Relaxed structures from a DFT study of TiBr4 adsorbed on bare α-Al2O3(0001)

They can include metastable forms and reference structures, such as a clean host or a free molecule. Learned potentials proposed many of the starting structures, and made any amorphous part.

A slab (Al56Br4O84Ti), relaxed in r2SCAN+rVV10 with the first 35 atoms held:
145
Lattice="12.5758 0 0 -6.2879 10.891 0 0 0 28" pbc="T T F"
Al 0.001 0 5
Al 8.085 1.556 5
Al 3.594 3.112 5
Al -0.897 4.668 5
Al 7.187 6.224 5
Al 2.696 7.78 5
Al -1.796 9.335 5
O 11.002 0.59 5.137
O 1.299 1.069 5.137
O 3.871 1.453 5.137
O 6.511 2.146 5.137
O 9.383 2.625 5.137
O -0.621 3.009 5.137
O 2.019 3.702 5.137
O 4.892 4.181 5.137
O 7.464 4.565 5.137
O -2.472 5.258 5.137
O 0.401 5.737 5.137
O 2.972 6.121 5.137
O 5.612 6.814 5.137
O -4.091 7.293 5.137
O -1.519 7.677 5.137
O 1.121 8.369 5.137
O 3.994 8.848 5.137
O 6.565 9.233 5.137
O -3.37 9.925 5.137
O -0.498 10.404 5.137
O 2.074 10.789 5.137
Al 5.391 1.038 6.002
Al 0.899 2.594 6.002
Al 8.984 4.149 6.002
Al 4.492 5.705 6.002
Al 0.001 7.261 6.002
Al -4.49 8.817 6.002
Al 3.594 10.373 6.002
Al 2.695 0.52 6.28
Al 10.779 2.077 6.279
Al 6.29 3.631 6.286
Al 1.796 5.188 6.285
Al -2.695 6.741 6.284
Al 5.39 8.295 6.283
Al 0.902 9.854 6.282
O 4.277 0.067 7.286
O 6.788 0.556 7.281
O 9.594 0.932 7.268
O -0.215 1.621 7.273
O 2.3 2.12 7.282
O 5.098 2.489 7.288
O 7.871 3.177 7.271
O 10.382 3.68 7.271
O 0.618 4.051 7.282
O 3.376 4.733 7.287
O 5.892 5.226 7.288
O 8.693 5.601 7.277
O -1.111 6.29 7.284
O 1.403 6.785 7.286
O 4.205 7.153 7.287
O 6.969 7.842 7.287
O -3.088 8.342 7.284
O -0.28 8.717 7.282
O 2.484 9.39 7.281
O 4.997 9.884 7.273
O -4.777 10.263 7.279
Al 6.279 10.888 8.149
Al 8.089 1.558 8.159
Al 3.587 3.122 8.168
Al -0.903 4.67 8.173
Al 7.19 6.22 8.183
Al 2.699 7.773 8.184
Al -1.785 9.335 8.158
Al 5.407 1.048 8.606
Al 0.884 2.614 8.599
Al 8.983 4.159 8.582
Al 4.497 5.705 8.598
Al 0.005 7.257 8.591
Al -4.496 8.796 8.601
Al 3.593 10.361 8.579
O 11.18 0.464 9.435
O 1.121 0.955 9.426
O 6.707 2.047 9.448
O -0.632 3.246 9.433
O 8.376 0.101 9.451
O 3.854 1.661 9.478
O 9.207 2.535 9.458
O 2.201 3.56 9.51
O 4.706 4.071 9.486
O 7.476 4.767 9.486
O -2.305 5.159 9.479
O 0.223 5.642 9.487
O 2.984 6.317 9.495
O 5.791 6.704 9.49
O 8.3 7.181 9.461
O -1.51 7.898 9.47
O 1.294 8.259 9.486
O 3.821 8.748 9.488
O 6.601 9.457 9.503
O -3.182 9.832 9.463
O -0.714 10.324 9.505
Al 2.667 0.516 10.254
Al 10.792 2.084 10.42
Al 6.292 3.607 10.478
Al 1.79 5.162 10.505
Al -2.707 6.762 10.475
Al 5.415 8.301 10.498
Al 0.906 9.865 10.469
Al 0.008 0.009 10.727
Al 8.103 1.558 10.723
Al -1.804 9.343 10.738
Al 3.609 3.096 10.761
Al -0.894 4.675 10.753
Al 7.191 6.235 10.768
Al 2.706 7.772 10.767
O -0.377 1.561 11.454
O 7.001 0.446 11.565
O 9.627 1.141 11.585
O 5.12 2.612 11.601
O 7.693 3.068 11.623
O -2.012 3.562 11.615
O 0.615 4.231 11.637
O 3.202 4.607 11.637
O 6.066 5.103 11.625
O 8.709 5.816 11.637
O -1.297 6.215 11.614
O 1.572 6.672 11.635
O 4.228 7.355 11.638
O 6.818 7.773 11.628
O -2.951 8.277 11.576
O -0.297 8.948 11.626
O 2.312 9.305 11.622
O 5.2 9.804 11.634
O 4.041 0.098 11.718
O 2.381 1.968 11.709
O -4.682 10.523 11.689
Al 8.987 4.152 11.762
Al 4.493 5.693 11.802
Al 0 7.284 11.783
Al 3.611 10.378 11.778
Al -4.488 8.794 12.13
Al 5.549 1.045 12.174
Al 0.739 2.62 12.174
Ti 2.833 0.703 13.15
Br 0.444 1.535 14.288
Br 5.319 0.136 14.36
Br 3.422 2.724 14.425
Br -4.096 9.388 14.435

A slab (Al56Br4O84Ti), relaxed in r2SCAN+rVV10 with the first 35 atoms held:
145
Lattice="12.5758 0 0 -6.2879 10.891 0 0 0 28" pbc="T T F"
Al 0.001 0 5
Al 8.085 1.556 5
Al 3.594 3.112 5
Al -0.897 4.668 5
Al 7.187 6.224 5
Al 2.696 7.78 5
Al -1.796 9.335 5
O 11.002 0.59 5.137
O 1.299 1.069 5.137
O 3.871 1.453 5.137
O 6.511 2.146 5.137
O 9.383 2.625 5.137
O -0.621 3.009 5.137
O 2.019 3.702 5.137
O 4.892 4.181 5.137
O 7.464 4.565 5.137
O -2.472 5.258 5.137
O 0.401 5.737 5.137
O 2.972 6.121 5.137
O 5.612 6.814 5.137
O -4.091 7.293 5.137
O -1.519 7.677 5.137
O 1.121 8.369 5.137
O 3.994 8.848 5.137
O 6.565 9.233 5.137
O -3.37 9.925 5.137
O -0.498 10.404 5.137
O 2.074 10.789 5.137
Al 5.391 1.038 6.002
Al 0.899 2.594 6.002
Al 8.984 4.149 6.002
Al 4.492 5.705 6.002
Al 0.001 7.261 6.002
Al -4.49 8.817 6.002
Al 3.594 10.373 6.002
Al 2.695 0.52 6.28
Al 10.779 2.077 6.279
Al 6.29 3.631 6.286
Al 1.796 5.188 6.285
Al -2.695 6.741 6.284
Al 5.39 8.295 6.283
Al 0.902 9.854 6.282
O 4.276 0.067 7.286
O 6.789 0.556 7.281
O 9.594 0.932 7.268
O -0.215 1.621 7.272
O 2.3 2.12 7.282
O 5.098 2.489 7.288
O 7.871 3.177 7.271
O 10.382 3.68 7.271
O 0.617 4.052 7.282
O 3.376 4.733 7.287
O 5.892 5.227 7.288
O 8.693 5.601 7.277
O -1.111 6.29 7.283
O 1.403 6.785 7.286
O 4.205 7.153 7.287
O 6.969 7.842 7.287
O -3.088 8.342 7.284
O -0.28 8.717 7.282
O 2.484 9.39 7.281
O 4.997 9.884 7.272
O -4.777 10.263 7.279
Al 6.279 10.888 8.148
Al 8.089 1.559 8.159
Al 3.587 3.122 8.168
Al -0.903 4.67 8.173
Al 7.19 6.22 8.183
Al 2.699 7.773 8.183
Al -1.785 9.334 8.157
Al 5.408 1.048 8.606
Al 0.884 2.614 8.599
Al 8.983 4.159 8.582
Al 4.497 5.705 8.598
Al 0.005 7.257 8.591
Al -4.496 8.796 8.6
Al 3.593 10.361 8.579
O 11.18 0.463 9.435
O 1.121 0.954 9.425
O 6.708 2.047 9.447
O -0.632 3.246 9.432
O 8.376 0.101 9.451
O 3.854 1.661 9.477
O 9.207 2.535 9.458
O 2.201 3.56 9.509
O 4.706 4.071 9.486
O 7.476 4.767 9.486
O -2.305 5.159 9.479
O 0.223 5.642 9.487
O 2.984 6.317 9.494
O 5.791 6.704 9.49
O 8.3 7.181 9.461
O -1.51 7.898 9.469
O 1.294 8.259 9.486
O 3.821 8.748 9.487
O 6.601 9.457 9.503
O -3.183 9.832 9.463
O -0.714 10.323 9.504
Al 2.666 0.517 10.253
Al 10.791 2.084 10.419
Al 6.292 3.607 10.477
Al 1.79 5.162 10.504
Al -2.707 6.762 10.475
Al 5.414 8.301 10.498
Al 0.906 9.865 10.469
Al 0.008 0.009 10.726
Al 8.103 1.558 10.723
Al -1.804 9.343 10.738
Al 3.609 3.096 10.761
Al -0.894 4.675 10.752
Al 7.191 6.235 10.767
Al 2.706 7.772 10.767
O -0.377 1.56 11.454
O 7 0.446 11.564
O 9.626 1.141 11.585
O 5.12 2.612 11.601
O 7.693 3.069 11.623
O -2.012 3.562 11.615
O 0.615 4.231 11.636
O 3.202 4.607 11.637
O 6.066 5.103 11.624
O 8.709 5.816 11.637
O -1.297 6.215 11.613
O 1.572 6.672 11.635
O 4.228 7.355 11.638
O 6.817 7.772 11.628
O -2.95 8.277 11.575
O -0.297 8.947 11.625
O 2.311 9.305 11.622
O 5.2 9.803 11.634
O 4.041 0.098 11.718
O 2.38 1.966 11.705
O -4.682 10.522 11.689
Al 8.987 4.152 11.762
Al 4.492 5.693 11.8
Al 0 7.283 11.782
Al 3.61 10.378 11.776
Al -4.488 8.792 12.129
Al 5.55 1.046 12.176
Al 0.739 2.62 12.173
Ti 2.831 0.7 13.147
Br 0.447 1.533 14.286
Br 5.322 0.135 14.361
Br 3.422 2.722 14.419
Br -4.095 9.384 14.434

A slab (Al56Br4O84Ti), relaxed in r2SCAN+rVV10 with the first 35 atoms held:
145
Lattice="12.5758 0 0 -6.2879 10.891 0 0 0 28" pbc="T T F"
Al 0.001 0 5
Al 8.085 1.556 5
Al 3.594 3.112 5
Al -0.897 4.668 5
Al 7.187 6.224 5
Al 2.696 7.78 5
Al -1.796 9.335 5
O 11.002 0.59 5.137
O 1.299 1.069 5.137
O 3.871 1.453 5.137
O 6.511 2.146 5.137
O 9.383 2.625 5.137
O -0.621 3.009 5.137
O 2.019 3.702 5.137
O 4.892 4.181 5.137
O 7.464 4.565 5.137
O -2.472 5.258 5.137
O 0.401 5.737 5.137
O 2.972 6.121 5.137
O 5.612 6.814 5.137
O -4.091 7.293 5.137
O -1.519 7.677 5.137
O 1.121 8.369 5.137
O 3.994 8.848 5.137
O 6.565 9.233 5.137
O -3.37 9.925 5.137
O -0.498 10.404 5.137
O 2.074 10.789 5.137
Al 5.391 1.038 6.002
Al 0.899 2.594 6.002
Al 8.984 4.149 6.002
Al 4.492 5.705 6.002
Al 0.001 7.261 6.002
Al -4.49 8.817 6.002
Al 3.594 10.373 6.002
Al 2.687 0.521 6.278
Al 10.782 2.076 6.285
Al 6.294 3.637 6.283
Al 1.795 5.19 6.286
Al -2.697 6.736 6.284
Al 5.391 8.297 6.285
Al 0.905 9.85 6.283
O 4.287 0.055 7.285
O 6.791 0.561 7.29
O 9.6 0.93 7.274
O -0.207 1.621 7.274
O 2.317 2.119 7.289
O 5.095 2.488 7.279
O 7.858 3.156 7.295
O 10.379 3.675 7.276
O 0.619 4.051 7.283
O 3.371 4.741 7.276
O 5.892 5.227 7.274
O 8.691 5.591 7.272
O -1.112 6.298 7.286
O 1.397 6.798 7.285
O 4.202 7.158 7.282
O 6.97 7.842 7.282
O -3.096 8.332 7.273
O -0.29 8.741 7.305
O 2.482 9.398 7.28
O 4.999 9.89 7.276
O -4.772 10.265 7.276
Al 8.115 1.538 8.194
Al 3.589 3.15 8.18
Al -0.902 4.673 8.18
Al 7.187 6.217 8.175
Al 2.698 7.785 8.185
Al -1.829 9.309 8.163
Al 6.288 10.888 8.165
Al 5.391 1.048 8.484
Al 0.89 2.607 8.607
Al 8.984 4.15 8.595
Al 4.492 5.721 8.597
Al 0.011 7.267 8.605
Al -4.504 8.794 8.61
Al 3.611 10.365 8.595
O 1.135 0.956 9.434
O -0.628 3.239 9.439
O 8.309 7.172 9.449
O -3.173 9.821 9.447
O 8.391 0.104 9.471
O 11.195 0.473 9.454
O 3.912 1.623 9.502
O 6.62 1.99 9.529
O 9.192 2.518 9.476
O 2.216 3.557 9.502
O 4.697 4.094 9.455
O 7.466 4.766 9.473
O -2.3 5.157 9.479
O 0.224 5.645 9.484
O 2.973 6.329 9.486
O 5.793 6.707 9.467
O -1.508 7.924 9.473
O 1.302 8.278 9.491
O 3.825 8.748 9.485
O 6.597 9.462 9.49
O -0.703 10.448 9.621
Al 2.659 0.505 10.319
Al 10.825 2.076 10.457
Al 6.288 3.662 10.495
Al 1.79 5.172 10.506
Al -2.713 6.752 10.489
Al 5.418 8.301 10.487
Al 0.955 9.851 10.539
Al 0.037 0.006 10.758
Al 8.148 1.551 10.806
Al 3.585 3.126 10.788
Al -0.878 4.661 10.762
Al 7.195 6.242 10.752
Al 2.713 7.767 10.768
Al -1.827 9.305 10.783
Al 5.486 1.041 11.092
O -0.338 1.557 11.508
O 5.127 2.667 11.527
O 4.07 0.064 11.625
O 7.006 0.445 11.612
O 9.667 1.129 11.631
O 7.71 3.094 11.607
O -2.007 3.559 11.62
O 0.637 4.209 11.618
O 3.201 4.641 11.644
O 6.069 5.13 11.626
O 8.706 5.812 11.63
O -1.293 6.204 11.617
O 1.572 6.675 11.639
O 4.231 7.359 11.634
O 6.807 7.764 11.586
O -2.981 8.255 11.609
O -0.284 8.915 11.613
O 5.217 9.794 11.638
O 2.461 1.952 11.7
O 2.344 9.295 11.651
O -4.657 10.493 11.671
Al 9.001 4.159 11.81
Al 0.001 7.264 11.846
Al 3.641 10.366 11.846
Al 4.5 5.706 11.85
Al 0.847 2.597 12.179
Al -4.532 8.776 12.177
Ti 3.029 0.55 13.256
Br 0.771 1.817 14.395
Br 4.018 2.445 14.365
Br -4.747 9.314 14.449
Br -1.558 10.134 14.394
